Relaxed crystal structures

TmFe2Si2 (I4/mmm), relaxed in r2SCAN:
{"group": "I4/mmm", "cell": {"a": 3.817, "c": 10.414}, "sites": [["Tm", "2a", 0, 0, 0], ["Fe", "4d", 0, 0.5, 0.25], ["Si", "4e", 0, 0, 0.3871]]}

Ce4Fe3B6 (R-3m), relaxed in r2SCAN:
{"group": "R-3m", "cell": {"a": 5.264, "c": 22.427}, "sites": [["Ce", "6c", 0, 0, 0.2591], ["Ce", "6c", 0, 0, 0.4071], ["Fe", "3a", 0, 0, 0], ["Fe", "6c", 0, 0, 0.1117], ["B", "18g", 0.3319, 0, 0.5]]}

ScFe2B2 (Cmmm), relaxed in r2SCAN:
{"group": "Cmmm", "cell": {"a": 2.933, "b": 12.628, "c": 2.838}, "sites": [["Fe", "4i", 0, 0.1626, 0], ["Sc", "2c", 0.5, 0, 0.5], ["B", "4j", 0, 0.2912, 0.5]]}

Th2Fe17 (R-3m), relaxed in r2SCAN:
{"group": "R-3m", "cell": {"a": 8.563, "c": 12.672}, "sites": [["Th", "6c", 0, 0, 0.3381], ["Fe", "6c", 0, 0, 0.0942], ["Fe", "9d", 0.5, 0, 0.5], ["Fe", "18f", 0.2914, 0, 0], ["Fe", "18h", 0.1652, 0.8348, 0.1736]]}
